Relaxed structures: In0.6875Ga0.3125As/In0.6875Al0.125Ga0.1875As on In0.75Al0.25P(001)

Each layer is strained to the substrate's lattice, and an alloy is one quasirandom cell.

Bulk In0.6875Al0.125Ga0.1875As, strained in its (001) plane (2 Al, 16 As, 3 Ga and 11 In atoms), relaxed in r2SCAN+rVV10:
32
Lattice="8.1741 0 0 0 8.1741 0 0 0 12.2475" pbc="T T T"
In 4.121 4.118 0.767
In 8.127 4.129 0.762
Ga 4.127 8.133 0.767
In 8.137 8.14 0.76
As 2.151 8.156 2.201
As 2.046 4.09 2.298
As 6.024 8.074 2.319
As 6.113 4.189 2.419
In 2.118 2.012 3.855
In 6.076 2.02 3.851
In 2.103 6.151 3.855
Al 6.072 6.153 3.855
As 8.075 6.146 5.236
As 0.001 2.037 5.354
As 4.187 6.128 5.448
As 4.113 2.042 5.567
Al 4.118 4.121 6.902
In 8.134 4.131 6.891
Ga 4.126 8.136 6.895
In 8.141 8.138 6.887
As 2.145 4.097 8.33
As 2.14 8.162 8.305
As 6.017 4.189 8.447
As 6.038 8.084 8.422
In 2.102 2.026 9.924
In 6.082 2.034 9.927
In 2.086 6.145 9.925
Ga 6.071 6.154 9.924
As 8.068 6.135 11.338
As 8.171 2.049 11.455
As 4.177 6.221 11.479
As 4.103 1.944 11.597

A superlattice of the two layers (3 Al, 48 As, 10 Ga and 35 In atoms), relaxed in r2SCAN:
96
Lattice="8.1741 0 0 0 8.1741 0 0 0 36.7611" pbc="T T T"
In 4.095 4.108 0.729
In 8.165 4.111 0.683
Ga 4.098 8.164 0.759
In 8.166 8.163 0.808
As 6.01 0.017 2.274
As 2.03 4.11 2.282
As 6.143 4.072 2.293
As 2.166 8.157 2.26
In 6.093 6.126 3.846
In 2.086 2.052 3.86
In 6.091 2.051 3.902
In 2.089 6.129 3.896
As 0.011 2.036 5.426
As 8.155 6.144 5.396
As 4.077 2.153 5.549
As 4.117 6.032 5.52
Ga 4.106 4.11 7.018
In 8.149 4.106 7.004
In 4.109 8.165 6.999
In 8.146 8.16 7.005
As 2.144 4.186 8.465
As 2.042 8.082 8.541
As 6.124 0.007 8.632
As 6.024 4.086 8.557
In 2.074 2.062 9.971
Ga 6.087 2.054 9.983
Ga 2.082 6.123 9.961
Ga 6.096 6.124 9.972
As 0.006 6.088 11.288
As 8.073 2.087 11.379
As 4.085 6.207 11.407
As 4.176 1.964 11.496
Ga 4.106 8.152 12.915
In 8.162 8.151 12.877
In 4.102 4.108 12.962
In 8.155 4.113 12.987
As 2.134 0.009 14.363
As 6.046 8.143 14.39
As 2.057 4.074 14.544
As 6.113 4.104 14.576
In 6.097 1.978 16.047
In 2.08 6.186 16.038
In 2.082 1.983 16.082
In 6.096 6.185 16.093
As 8.157 2.011 17.616
As 0.015 6.162 17.603
As 4.11 1.927 17.721
As 4.071 6.234 17.705
In 4.099 4.09 19.169
In 8.15 4.097 19.17
Ga 4.098 8.156 19.191
In 8.156 8.164 19.239
As 2.161 0.013 20.66
As 2.048 4.061 20.725
As 6.006 8.073 20.728
As 6.111 4.186 20.796
In 6.075 2.024 22.243
Al 6.07 6.145 22.244
In 2.125 2.019 22.313
In 2.108 6.142 22.253
As 8.074 6.145 23.621
As 8.16 2.036 23.762
As 4.192 6.121 23.839
As 4.134 2.043 23.98
Al 4.121 4.123 25.291
In 8.13 4.135 25.278
Ga 4.13 8.13 25.284
In 8.138 8.131 25.28
As 2.146 4.096 26.702
As 2.143 8.157 26.689
As 6.016 4.189 26.824
As 6.037 8.078 26.81
In 2.112 2.03 28.295
In 6.085 2.038 28.295
In 2.093 6.135 28.299
Ga 6.071 6.143 28.296
As 8.068 6.115 29.69
As 0.001 2.066 29.811
As 4.184 6.209 29.848
As 4.111 1.952 29.969
In 8.134 8.137 31.318
In 4.126 4.12 31.399
In 8.12 4.132 31.383
Ga 4.134 8.128 31.362
As 2.134 8.134 32.747
As 2.04 4.105 32.914
As 6.047 8.07 32.891
As 6.118 4.191 33.058
In 2.088 1.978 34.389
In 6.101 1.991 34.447
In 2.079 6.179 34.454
Al 6.097 6.185 34.458
As 8.076 6.187 35.879
As 0.026 2.003 35.95
As 4.186 6.243 35.993
As 4.074 1.94 36.063
